Relaxed structures from a DFT study of an O vacancy holding one H in amorphous In-Ga-Zn oxide (In:Ga:Zn = 1:4:1)

They can include metastable forms and reference structures, such as a clean host or a free molecule. Learned potentials proposed many of the starting structures, and made any amorphous part.

A periodic cell (Ga48HIn12O101Zn12, charge -1), relaxed in HSE06:
174
Lattice="12.821 0 0 0 12.821 0 0 0 12.821" pbc="T T T"
O 10.885 1.591 0.228
O 6.083 5.05 0.222
Ga 4.527 1.482 0.291
O 2.819 7.429 0.424
O 0.296 7.733 0.42
In 3.846 11.401 0.355
O 11.886 11.456 0.361
O 10.558 9.027 0.504
O 6.327 1.987 0.589
O 8.73 3.859 0.613
O 1.4 4.853 0.603
Ga 12.708 1.568 0.663
O 1.569 10.47 0.716
In 4.534 6.387 0.777
Zn 7.621 7.368 0.912
Ga 6.913 3.666 1.038
O 10.588 6.323 0.955
O 3.719 3.068 1.098
O 7.774 9.318 1.213
Ga 7.438 0.606 1.289
Ga 1.619 8.7 1.419
O 3.826 0.296 1.573
Ga 11.656 7.799 1.574
O 0.654 0.282 1.743
Ga 9.481 5.113 1.783
Ga 9.46 9.772 1.766
O 5.896 7.587 1.926
Ga 0.201 11.221 1.92
Zn 10.108 2.219 1.987
O 12.693 2.911 2.016
O 4.562 10.247 1.967
Ga 0.548 4.654 2.227
Ga 6.17 9.432 2.17
O 12.654 9.277 2.41
O 8.335 1.695 2.464
O 6.59 12.349 2.479
O 8.221 6.269 2.583
O 9.416 11.341 2.692
Zn 2.335 0.536 2.75
O 6.607 3.924 2.848
O 4.152 5.63 2.787
O 12.652 6.281 2.803
Zn 3.501 3.701 2.943
O 10.332 3.975 2.879
O 2.539 8.61 2.993
O 10.272 8.584 3.088
O 11.057 1.022 3.193
Zn 6.179 5.807 3.168
Zn 5.099 0.547 3.423
Ga 3.487 10.304 3.523
O 1.883 11.379 3.456
Ga 12.551 1.988 3.625
O 1.648 4.121 3.569
Ga 7.777 11.583 3.64
O 12.077 11.388 3.668
Ga 7.496 2.602 3.826
O 6.956 9.915 3.804
O 3.573 1.902 3.875
Ga 11.683 9.558 4.131
Ga 10.461 12.397 4.143
In 3.512 7.155 4.168
In 8.997 7.302 4.18
O 4.396 11.839 4.377
O 1.139 1.044 4.473
Ga 12.269 6.691 4.545
O 6.36 1.494 4.691
Ga 10.317 4.124 4.727
O 10.527 6.049 4.717
O 4.217 9.093 4.805
Ga 0.646 12.066 4.776
O 5.815 6.787 4.868
O 8.74 12.496 4.891
O 11.897 3.017 5.005
O 8.584 3.44 5.014
O 12.52 8.335 5.157
Zn 1.314 4.537 5.383
Ga 2.762 1.731 5.521
In 6.236 8.86 5.455
O 10.623 10.314 5.577
O 11.6 0.108 5.726
O 2.551 6.105 5.671
O 8.262 8.309 5.726
O 4.95 4.144 6.114
O 0.004 5.892 6.197
Ga 4.692 12.057 6.175
Zn 5.655 2.362 6.263
Ga 5.98 5.655 6.332
O 0.884 11.203 6.355
Ga 11.44 1.894 6.509
O 2.315 3.263 6.455
O 10.369 4.252 6.631
In 2.857 10.299 6.644
O 4.199 1.025 6.664
O 7.692 5.379 6.749
O 6.454 11.844 6.737
In 8.162 0.313 6.844
H 1.768 0.683 6.78
O 9.677 1.774 6.947
Ga 8.693 3.411 6.967
In 9.796 8.972 7.036
Ga 11.231 11.541 7.019
Ga 1.413 6.972 7.148
O 2.677 8.336 7.093
Ga 11.258 5.683 7.249
Ga 3.555 4.708 7.273
O 5.594 9.024 7.39
O 7.189 2.264 7.525
O 4.817 6.206 7.676
O 9.976 6.945 7.735
O 12.598 2.493 7.763
O 9.57 11.912 7.773
Ga 4.25 7.9 7.993
Ga 1.218 12.443 7.95
Zn 1.742 2.545 8.249
O 2.178 5.636 8.204
O 11.325 9.998 8.166
Ga 8.487 5.911 8.318
O 12.256 12.586 8.316
O 0.279 7.84 8.419
O 8.35 9.595 8.407
In 6.34 10.652 8.551
Zn 4.302 0.792 8.777
O 3.576 3.57 8.819
O 8.634 4.112 8.799
O 1.586 10.717 8.789
O 11.881 5.174 8.861
Ga 0.086 9.575 8.965
O 4.582 11.708 9.033
O 2.26 0.786 9.162
Ga 12.115 3.447 9.326
Ga 7.216 2.965 9.397
Ga 9.232 11.199 9.482
O 3.817 8.601 9.608
O 7.561 12.043 9.56
O 7.676 6.819 9.679
O 5.633 1.827 9.767
Ga 11.597 0.423 9.901
O 1.049 3.396 9.929
Ga 2.111 4.909 9.911
Zn 12.38 6.716 9.886
Ga 8.094 8.586 9.978
O 11.077 2.16 10.083
In 3.215 10.666 10.117
O 6.176 4.33 10.302
O 6.51 9.419 10.345
Ga 4.539 3.329 10.392
O 10.316 12.196 10.618
O 9.388 9.695 10.735
O 8.095 2.101 10.78
O 1.192 6.255 10.784
O 12.598 9.891 10.852
Ga 1.906 0.969 11.042
O 10.984 7.446 10.975
Ga 5.025 8.612 11.008
O 0.159 0.138 11.083
In 6.935 0.374 11.127
O 3.336 4.59 11.334
Ga 6.74 5.8 11.306
O 10.731 4.598 11.375
O 3.572 1.999 11.499
Ga 10.974 9.199 11.537
In 9.79 2.854 11.635
O 2.364 11.992 11.592
O 5.451 7.062 11.756
O 4.045 9.872 11.852
Ga 10.115 6.163 11.95
Ga 0.512 11.292 11.966
O 8.286 6.51 12.17
O 5.295 12.718 12.272
O 1.223 2.135 12.388
Ga 1.421 6.479 12.53
Ga 2.49 3.479 12.62
Zn 10.284 12.469 12.583
O 8.36 12.743 12.729

A periodic cell (Ga48In12O102Zn12), relaxed in r2SCAN:
174
Lattice="12.821 0 0 0 12.821 0 0 0 12.821" pbc="T T T"
Ga 4.55 1.423 0.212
O 10.82 1.636 0.212
O 6.075 5.062 0.215
In 3.848 11.383 0.321
O 2.756 7.434 0.39
O 0.244 7.72 0.474
O 12.108 12.007 0.467
O 6.296 2.041 0.56
O 8.743 3.986 0.62
O 1.322 4.812 0.643
Ga 12.62 1.336 0.741
In 4.487 6.394 0.7
O 10.625 9.21 0.674
O 1.577 10.55 0.851
Ga 6.937 3.699 1.044
O 10.485 6.41 0.997
Zn 7.624 7.377 0.992
O 3.462 2.854 1.19
Ga 7.439 0.654 1.252
O 7.808 9.312 1.3
Ga 1.608 8.697 1.446
O 3.894 0.255 1.564
Ga 11.63 7.813 1.669
Ga 9.428 5.192 1.888
O 5.853 7.604 1.861
Zn 10.147 2.313 2.006
O 12.587 2.87 1.992
Ga 9.45 9.714 1.994
O 4.551 10.263 1.966
Ga 0.218 11.269 2.012
O 0.754 0.454 2.203
Ga 6.16 9.44 2.155
Zn 2.474 1.302 2.296
Ga 0.442 4.598 2.26
O 8.34 1.776 2.414
O 12.69 9.306 2.442
O 6.595 12.391 2.441
O 4.163 5.622 2.706
O 8.206 6.342 2.743
O 9.378 11.341 2.805
O 6.638 3.974 2.86
O 10.339 4.067 2.94
O 12.642 6.277 2.864
Zn 3.507 3.84 2.962
O 2.616 8.558 2.971
Zn 6.182 5.862 3.125
O 11.042 1.04 3.17
O 10.331 8.494 3.241
Zn 5.083 0.525 3.386
Ga 3.557 10.346 3.542
Ga 12.646 1.898 3.612
O 1.575 4.003 3.574
O 12.06 11.417 3.664
Ga 7.702 11.64 3.691
O 3.624 2.023 3.78
Ga 7.496 2.618 3.832
O 6.795 10.015 3.808
O 1.807 10.96 4.035
Ga 10.397 12.446 4.132
In 3.548 7.111 4.168
Ga 11.747 9.557 4.168
O 4.388 11.855 4.411
O 6.319 1.507 4.635
Ga 12.387 6.764 4.617
In 8.895 7.135 4.56
Ga 10.39 4.098 4.779
O 5.72 6.925 4.773
O 1.181 1.076 4.851
O 10.65 6.091 4.923
Ga 0.547 12.155 4.874
O 8.683 12.536 4.948
O 11.932 2.969 4.985
O 4.037 9.159 4.96
O 8.613 3.405 5.068
O 0.102 8.437 5.106
Ga 2.842 1.829 5.413
Zn 1.326 4.531 5.391
In 6.169 9.014 5.503
O 2.78 5.864 5.622
O 10.761 10.196 5.649
O 11.567 0.098 5.659
O 8.248 8.658 5.688
In 2.005 9.754 5.84
O 5.12 4.161 6.21
Ga 4.534 12.08 6.221
Zn 5.701 2.341 6.253
Ga 5.964 5.79 6.256
O 0.076 5.949 6.277
O 7.759 5.972 6.394
Ga 11.53 1.826 6.503
O 2.379 3.273 6.454
O 0.48 11.136 6.451
O 4.134 1.091 6.631
O 10.404 4.181 6.677
O 6.307 11.763 6.734
O 2.948 11.425 6.941
In 8.142 0.176 6.974
Ga 8.798 3.192 6.971
Ga 11.384 11.475 7.03
O 9.79 1.637 7.075
O 2.455 8.223 7.093
In 9.744 9.069 7.117
Ga 3.57 4.788 7.195
Ga 11.229 5.686 7.232
O 5.508 9.076 7.42
O 7.225 2.101 7.505
Ga 1.218 6.94 7.499
O 4.798 6.301 7.62
O 12.722 2.514 7.686
O 9.987 6.982 7.717
O 9.617 11.73 7.677
Ga 4.122 7.981 7.914
Ga 1.398 12.075 7.977
Ga 8.396 6.043 8.14
Zn 1.838 2.506 8.215
O 12.382 12.657 8.208
O 2.172 5.61 8.272
O 11.229 10.021 8.407
O 8.351 4.216 8.498
O 8.298 9.551 8.526
In 6.323 10.631 8.611
O 0.085 7.788 8.671
Zn 4.302 0.77 8.764
O 3.56 3.627 8.843
O 11.941 5.125 8.816
O 2.28 0.698 9.001
O 1.391 10.599 9.107
Ga 12.196 3.388 9.248
O 4.682 11.764 9.237
Ga 7.152 2.98 9.336
Ga 12.748 9.508 9.262
O 7.652 12.106 9.413
Ga 9.304 11.12 9.455
O 7.649 6.796 9.644
O 3.728 8.592 9.572
O 5.614 1.834 9.738
Ga 11.619 0.431 9.769
O 11.078 2.174 10.014
O 1.095 3.245 9.991
Ga 2.119 4.826 9.953
Zn 12.191 6.536 10.076
Ga 8.046 8.549 10.113
In 3.206 10.644 10.079
O 6.144 4.317 10.305
Ga 4.516 3.327 10.411
O 6.457 9.412 10.433
O 10.356 12.203 10.562
O 8.113 2.152 10.691
O 1.084 6.102 10.838
O 0.184 0.128 10.922
O 9.291 9.736 10.869
In 6.949 0.377 11.024
Ga 1.871 0.985 10.951
Ga 4.935 8.575 10.976
O 10.87 7.484 11.064
O 12.487 9.916 11.118
O 10.624 4.702 11.283
Ga 6.693 5.809 11.271
O 3.298 4.539 11.438
O 3.529 1.968 11.466
In 9.808 2.889 11.597
O 5.301 6.971 11.631
O 2.365 12.02 11.605
Ga 10.849 9.21 11.685
O 3.945 9.806 11.864
Ga 9.976 6.189 12.012
Ga 0.546 11.383 11.958
O 8.177 6.673 12.144
O 5.34 12.694 12.23
O 1.192 1.935 12.506
Zn 10.244 12.575 12.485
Ga 2.346 3.409 12.639
Ga 1.348 6.447 12.568
O 8.339 12.793 12.667

A periodic cell (Ga48HIn12O101Zn12, charge +1), relaxed in r2SCAN:
174
Lattice="12.821 0 0 0 12.821 0 0 0 12.821" pbc="T T T"
O 8.341 12.706 0.009
O 6.092 4.944 0.088
Ga 4.472 1.324 0.347
O 10.918 1.577 0.293
O 11.909 11.443 0.31
In 3.677 11.223 0.402
O 6.308 1.862 0.549
O 0.293 7.768 0.488
O 10.496 8.98 0.507
O 8.813 3.774 0.599
O 1.401 4.846 0.608
O 2.831 7.409 0.645
In 4.563 6.303 0.652
Ga 12.723 1.542 0.758
O 10.661 6.22 0.831
Zn 7.712 7.336 0.835
Ga 6.959 3.57 0.929
O 3.581 2.86 1.224
O 7.708 9.298 1.152
O 1.731 10.383 1.163
Ga 7.426 0.542 1.416
Ga 11.588 7.737 1.558
Ga 1.59 8.595 1.625
O 3.802 0.134 1.666
O 0.708 0.218 1.786
Ga 9.578 5.059 1.759
O 5.937 7.473 1.781
Ga 9.369 9.71 1.77
Ga 0.136 11.18 1.874
Zn 10.087 2.189 2.011
O 0.087 2.858 2.143
O 4.53 10.149 2.063
Ga 6.146 9.285 2.186
Ga 0.593 4.671 2.264
O 8.303 6.212 2.437
O 8.348 1.657 2.528
O 12.464 9.275 2.456
Zn 2.363 0.9 2.622
O 6.637 3.819 2.734
O 4.298 5.474 2.729
O 9.438 11.264 2.749
O 6.544 12.36 2.655
O 12.476 6.216 2.774
O 10.434 3.935 2.894
Zn 3.556 3.642 3.013
Zn 6.303 5.712 2.978
O 10.067 8.499 3.118
O 11.055 1.029 3.241
O 1.92 7.922 3.338
O 1.803 4.459 3.613
Zn 5.164 0.574 3.705
Ga 12.552 1.929 3.707
O 12.177 11.412 3.689
Ga 7.792 11.505 3.721
O 6.924 9.849 3.813
Ga 3.873 10.44 3.784
Ga 7.536 2.636 3.858
O 3.603 1.879 3.984
Ga 11.348 9.62 4.044
In 3.437 6.739 4.118
O 2.055 10.907 4.083
Ga 10.487 12.39 4.211
In 8.727 7.154 4.266
O 1.216 0.976 4.443
Ga 12.157 6.663 4.505
O 4.298 8.723 4.474
O 6.539 6.638 4.656
O 6.408 1.618 4.84
Ga 10.359 4.143 4.75
O 10.436 6.062 4.766
O 4.55 11.833 4.771
Ga 0.654 12.086 4.942
O 8.749 12.549 4.89
O 8.617 3.527 5.027
In 1.437 9.126 4.972
O 12.085 3.094 5.069
O 12.296 8.376 5.083
Zn 1.121 4.35 5.409
In 6.206 8.746 5.503
O 10.515 10.461 5.541
O 11.694 0.161 5.747
Ga 2.759 1.539 5.652
O 8.264 8.393 5.807
O 2.693 5.856 5.867
O 0.055 5.973 6.163
O 0.451 10.697 6.228
Ga 6.16 5.804 6.299
Zn 5.691 2.453 6.411
O 5.076 4.323 6.365
O 2.265 3.16 6.469
Ga 11.545 1.98 6.627
Ga 4.841 11.982 6.587
O 10.48 4.279 6.665
O 2.387 8.425 6.683
In 8.266 0.457 6.839
O 4.255 1.038 6.753
O 9.759 1.878 6.921
O 7.797 5.349 6.881
O 5.112 9.973 6.925
O 6.635 12.075 6.937
Ga 8.751 3.53 7.026
O 5.341 7.31 6.988
H 1.105 10.679 6.964
In 9.759 9.024 7.06
Ga 11.237 11.588 7.061
Ga 3.439 4.56 7.189
Ga 11.311 5.757 7.28
Ga 1.489 6.882 7.271
Ga 4.053 8.521 7.507
O 7.266 2.385 7.612
O 10.033 6.999 7.813
O 12.62 2.619 7.926
O 9.621 12.044 7.881
Ga 1.359 12.704 7.877
O 11.277 10.009 8.166
O 12.317 12.658 8.257
Zn 1.692 2.646 8.419
O 2.481 5.741 8.361
Ga 8.583 5.944 8.432
O 0.358 7.877 8.436
O 8.286 9.68 8.418
In 6.382 10.792 8.619
O 1.477 10.837 8.68
O 4.441 11.844 8.656
Zn 4.273 1.019 8.812
O 3.604 3.432 8.79
O 12.12 5.302 8.827
O 8.784 4.159 8.938
Ga 0.07 9.62 8.937
O 2.28 0.88 9.257
O 3.742 8.771 9.278
Ga 7.279 3.015 9.448
Ga 12.053 3.634 9.565
Ga 9.218 11.27 9.556
O 7.63 6.883 9.668
Ga 11.548 0.501 9.786
O 7.552 12.067 9.773
O 5.665 1.84 9.876
Zn 12.46 6.835 9.933
O 11 2.206 10.038
Ga 2.14 5.035 10.045
Ga 8.02 8.65 9.976
In 3.145 10.788 9.956
O 1.043 3.555 10.092
O 6.148 4.398 10.155
O 6.365 9.406 10.234
Ga 4.556 3.345 10.419
O 10.384 12.209 10.653
Ga 4.842 8.557 10.786
O 9.317 9.724 10.77
O 12.524 9.895 10.815
O 8.064 2.164 10.895
O 1.295 6.448 10.854
O 10.973 7.455 10.935
O 0.094 0.278 11.002
Ga 1.881 0.985 11.109
O 10.882 4.553 11.232
Ga 6.731 5.823 11.207
In 6.862 0.452 11.28
O 3.393 4.607 11.414
Ga 10.906 9.191 11.54
O 3.547 2.01 11.562
O 5.335 7.025 11.585
O 2.192 11.92 11.621
In 9.825 2.841 11.667
O 3.881 9.829 11.676
Ga 0.321 11.418 11.734
Ga 10.157 6.096 11.85
O 8.319 6.408 12.103
O 5.117 12.59 12.228
O 1.193 2.122 12.45
Ga 1.432 6.519 12.629
Zn 10.248 12.494 12.596
Ga 2.495 3.439 12.661

A periodic cell (Ga48HIn12O101Zn12, charge +1), relaxed in HSE06:
174
Lattice="12.821 0 0 0 12.821 0 0 0 12.821" pbc="T T T"
O 8.334 12.721 0.023
O 6.092 4.97 0.116
Ga 4.469 1.308 0.341
O 10.912 1.584 0.292
O 11.927 11.459 0.304
In 3.679 11.213 0.387
O 0.308 7.741 0.489
O 10.507 8.994 0.498
O 6.292 1.88 0.565
O 8.797 3.785 0.597
O 1.398 4.834 0.617
O 2.834 7.396 0.639
In 4.571 6.327 0.66
Ga 12.718 1.542 0.757
O 10.644 6.235 0.843
Zn 7.714 7.337 0.846
Ga 6.95 3.582 0.942
O 3.546 2.825 1.242
O 7.718 9.297 1.166
O 1.739 10.373 1.165
Ga 7.414 0.566 1.42
Ga 11.596 7.741 1.544
O 3.772 0.112 1.619
Ga 1.592 8.587 1.617
O 0.703 0.23 1.796
Ga 9.568 5.06 1.758
O 5.936 7.487 1.786
Ga 9.381 9.703 1.772
Ga 0.151 11.185 1.862
Zn 10.093 2.184 2.026
O 0.046 2.856 2.137
O 4.545 10.164 2.059
Ga 6.153 9.294 2.188
Ga 0.582 4.658 2.265
O 8.305 6.218 2.447
O 12.465 9.272 2.438
O 8.339 1.679 2.527
Zn 2.377 0.916 2.606
O 6.634 3.83 2.745
O 4.289 5.494 2.741
O 6.553 12.386 2.671
O 12.485 6.206 2.781
O 9.444 11.251 2.755
O 10.413 3.94 2.897
Zn 3.55 3.648 3.013
Zn 6.299 5.723 2.984
O 10.077 8.498 3.115
O 11.052 1.012 3.249
O 1.941 7.939 3.334
O 1.78 4.399 3.607
Ga 12.549 1.92 3.704
O 12.191 11.402 3.682
Ga 7.798 11.505 3.711
Zn 5.186 0.583 3.759
O 6.914 9.863 3.814
Ga 3.888 10.447 3.779
Ga 7.54 2.654 3.863
O 3.603 1.863 3.996
Ga 11.36 9.619 4.032
In 3.453 6.772 4.12
O 2.075 10.905 4.091
Ga 10.49 12.374 4.217
In 8.74 7.153 4.263
O 1.209 0.977 4.449
Ga 12.155 6.665 4.502
O 4.318 8.73 4.469
O 6.554 6.636 4.667
Ga 10.356 4.142 4.752
O 10.439 6.063 4.764
O 4.557 11.828 4.786
O 6.421 1.647 4.86
Ga 0.66 12.084 4.934
O 8.751 12.53 4.895
O 8.618 3.534 5.034
In 1.444 9.135 4.961
O 12.063 3.08 5.062
O 12.318 8.378 5.059
Zn 1.149 4.37 5.413
In 6.217 8.743 5.497
O 10.525 10.457 5.531
O 11.691 0.152 5.748
Ga 2.755 1.538 5.661
O 2.696 5.861 5.835
O 8.274 8.407 5.779
O 0.051 5.984 6.166
O 0.467 10.7 6.219
Ga 6.161 5.807 6.305
Zn 5.694 2.457 6.439
O 5.074 4.332 6.408
O 2.278 3.165 6.486
Ga 11.537 1.976 6.611
Ga 4.845 11.982 6.597
O 10.475 4.285 6.662
O 2.393 8.425 6.665
In 8.272 0.456 6.829
O 4.25 1.038 6.77
O 9.754 1.877 6.91
O 7.787 5.344 6.895
O 5.135 9.972 6.921
Ga 8.752 3.529 7.03
O 5.338 7.317 6.971
H 1.109 10.684 6.958
O 6.626 12.11 6.976
In 9.748 9.031 7.05
Ga 11.231 11.589 7.058
Ga 3.429 4.593 7.19
Ga 11.302 5.759 7.278
Ga 1.468 6.909 7.269
Ga 4.059 8.53 7.493
O 7.276 2.383 7.625
O 10.02 7.003 7.788
O 12.606 2.599 7.919
O 9.613 12.041 7.878
Ga 1.349 12.704 7.876
O 11.272 10.005 8.14
O 2.456 5.77 8.336
O 12.309 12.647 8.26
Zn 1.686 2.644 8.414
Ga 8.586 5.941 8.431
O 0.351 7.885 8.446
O 8.278 9.679 8.399
In 6.385 10.794 8.619
O 1.469 10.832 8.673
O 4.433 11.812 8.659
Zn 4.277 0.969 8.837
O 12.075 5.296 8.835
O 3.553 3.547 8.858
O 8.779 4.159 8.935
Ga 0.054 9.626 8.929
O 2.283 0.886 9.254
O 3.747 8.768 9.264
Ga 7.283 3.015 9.454
Ga 12.054 3.621 9.546
Ga 9.218 11.273 9.554
O 7.646 6.88 9.671
Ga 11.544 0.507 9.782
O 7.548 12.039 9.797
O 5.649 1.849 9.866
Zn 12.492 6.806 9.946
In 3.128 10.764 9.943
O 10.999 2.208 10.048
Ga 2.188 4.992 10.016
Ga 8.017 8.65 9.951
O 1.031 3.556 10.074
O 6.163 4.383 10.196
O 6.363 9.395 10.21
Ga 4.56 3.341 10.438
O 10.381 12.214 10.647
O 9.328 9.707 10.735
O 1.329 6.4 10.849
Ga 4.844 8.556 10.773
O 12.509 9.899 10.802
O 8.067 2.149 10.89
O 10.996 7.439 10.948
O 0.098 0.274 10.981
Ga 1.881 0.976 11.107
Ga 6.731 5.829 11.221
In 6.877 0.442 11.285
O 10.854 4.55 11.254
O 3.396 4.582 11.444
Ga 10.903 9.175 11.527
O 3.546 1.991 11.57
O 5.334 7.031 11.584
O 2.184 11.904 11.599
In 9.816 2.844 11.669
O 3.889 9.836 11.656
Ga 0.311 11.419 11.714
Ga 10.151 6.098 11.86
O 8.315 6.418 12.105
O 5.144 12.59 12.229
O 1.185 2.112 12.442
Ga 1.446 6.494 12.621
Zn 10.247 12.51 12.589
Ga 2.486 3.424 12.672

A periodic cell (Ga48HIn12O101Zn12, charge +1), relaxed in r2SCAN:
174
Lattice="12.821 0 0 0 12.821 0 0 0 12.821" pbc="T T T"
O 6.061 4.918 0.11
O 11.923 11.458 0.202
O 10.918 1.592 0.258
Ga 4.507 1.276 0.402
In 3.666 11.195 0.447
O 0.286 7.771 0.507
O 10.492 9.001 0.481
O 6.309 1.858 0.579
O 8.829 3.756 0.612
O 1.416 4.859 0.66
In 4.562 6.315 0.705
Ga 12.688 1.567 0.819
O 10.658 6.218 0.819
Zn 7.718 7.324 0.841
O 2.815 7.395 0.767
Ga 6.971 3.567 0.946
O 7.695 9.289 1.126
O 1.734 10.347 1.177
Ga 7.444 0.514 1.412
O 3.452 2.76 1.367
Ga 11.558 7.74 1.544
O 3.828 0.107 1.727
O 0.754 0.213 1.72
Ga 1.521 8.59 1.744
Ga 9.351 9.734 1.733
Ga 9.58 5.068 1.763
O 5.957 7.454 1.809
Ga 0.132 11.183 1.757
Zn 10.043 2.241 1.958
O 4.529 10.106 2.071
O 0.118 2.873 2.193
Ga 6.154 9.271 2.188
Ga 0.596 4.694 2.312
O 8.31 6.215 2.443
O 12.458 9.259 2.43
Zn 2.376 1.076 2.525
O 8.343 1.64 2.528
O 6.528 12.334 2.625
O 6.657 3.825 2.749
O 9.385 11.289 2.709
O 4.293 5.474 2.795
O 12.461 6.234 2.786
O 10.427 3.951 2.911
Zn 6.301 5.709 3.015
O 11.056 1.044 3.113
Zn 3.558 3.661 3.123
O 10.059 8.511 3.074
O 1.835 7.961 3.492
O 12.098 11.434 3.523
Zn 5.112 0.535 3.663
Ga 12.492 1.945 3.742
O 1.8 4.533 3.678
Ga 7.757 11.499 3.721
O 6.922 9.831 3.815
Ga 3.868 10.376 3.787
Ga 7.532 2.612 3.863
O 3.576 1.873 4.035
Ga 11.339 9.634 3.995
O 2.047 10.839 4.012
Ga 10.425 12.447 4.122
In 3.341 6.72 4.163
In 8.743 7.172 4.258
O 1.172 0.974 4.397
Ga 12.187 6.705 4.521
O 4.306 8.678 4.488
Ga 0.662 12.04 4.626
O 6.577 6.62 4.685
O 6.365 1.599 4.796
Ga 10.338 4.174 4.77
O 10.454 6.093 4.778
O 4.532 11.79 4.762
O 8.705 12.587 4.854
O 8.619 3.482 5.048
O 12.054 3.115 5.091
O 12.259 8.427 5.117
In 1.388 9.221 5.169
Zn 1.085 4.307 5.465
In 6.21 8.718 5.505
O 10.477 10.479 5.451
O 11.55 0.246 5.635
Ga 2.734 1.452 5.682
O 8.275 8.404 5.8
O 2.69 5.809 5.946
O 0.436 10.978 6.144
O 0.056 5.982 6.172
Ga 6.154 5.783 6.314
Zn 5.697 2.434 6.379
O 5.069 4.302 6.37
O 2.252 3.095 6.492
Ga 11.507 1.94 6.626
Ga 4.859 11.958 6.569
O 10.447 4.309 6.681
O 2.421 8.385 6.736
In 8.288 0.442 6.84
O 4.282 1.005 6.753
O 7.785 5.329 6.916
O 5.126 9.966 6.937
Ga 11.276 11.569 6.908
O 6.648 12.069 6.929
O 9.737 1.892 7.034
O 5.366 7.299 7.014
In 9.774 9.038 7.036
Ga 8.733 3.531 7.06
Ga 3.444 4.482 7.234
Ga 11.304 5.777 7.284
Ga 1.534 6.817 7.304
Ga 1.289 12.212 7.354
Ga 4.087 8.509 7.54
O 7.235 2.385 7.632
O 10.025 7.011 7.83
O 9.659 11.983 7.803
O 12.596 2.623 7.899
O 11.355 9.989 8.048
O 12.365 12.669 8.085
Zn 1.651 2.572 8.403
O 2.512 5.675 8.423
O 0.406 7.843 8.447
O 8.296 9.672 8.404
Ga 8.581 5.95 8.452
In 6.41 10.796 8.62
O 4.472 11.846 8.693
Zn 4.381 1.035 8.764
O 3.638 3.31 8.793
O 12.136 5.31 8.822
O 1.511 10.857 8.758
Ga 0.12 9.604 8.867
O 8.772 4.165 8.979
H 1.917 0.153 9.201
O 3.786 8.76 9.311
O 2.408 0.956 9.427
Ga 7.269 3.014 9.468
Ga 12.05 3.633 9.536
Ga 9.266 11.284 9.504
Ga 11.628 0.512 9.645
O 7.636 6.893 9.696
O 7.602 12.091 9.742
O 5.674 1.827 9.945
Zn 12.468 6.837 9.947
O 11.026 2.187 10.012
Ga 8.047 8.662 9.971
In 3.205 10.767 9.994
O 1.038 3.517 10.067
Ga 2.104 5.007 10.099
O 6.127 4.394 10.172
O 6.398 9.427 10.261
Ga 4.547 3.328 10.455
O 10.472 12.224 10.559
O 9.355 9.751 10.735
O 0.19 0.273 10.847
Ga 4.889 8.558 10.818
O 12.539 9.873 10.754
O 8.065 2.16 10.909
O 1.284 6.428 10.905
O 10.965 7.452 10.931
O 10.892 4.552 11.216
Ga 6.721 5.809 11.231
In 6.871 0.428 11.279
Ga 1.915 1.001 11.28
O 3.374 4.568 11.446
Ga 10.93 9.196 11.518
In 9.838 2.84 11.624
O 5.34 7.021 11.628
Ga 0.319 11.425 11.615
O 3.562 2.011 11.688
O 3.904 9.809 11.714
O 2.208 11.921 11.667
Ga 10.154 6.087 11.84
O 8.314 6.361 12.124
O 5.138 12.557 12.262
O 1.136 2.174 12.484
Zn 10.263 12.53 12.494
Ga 2.492 3.44 12.75
Ga 1.442 6.537 12.679
O 8.36 12.704 12.807
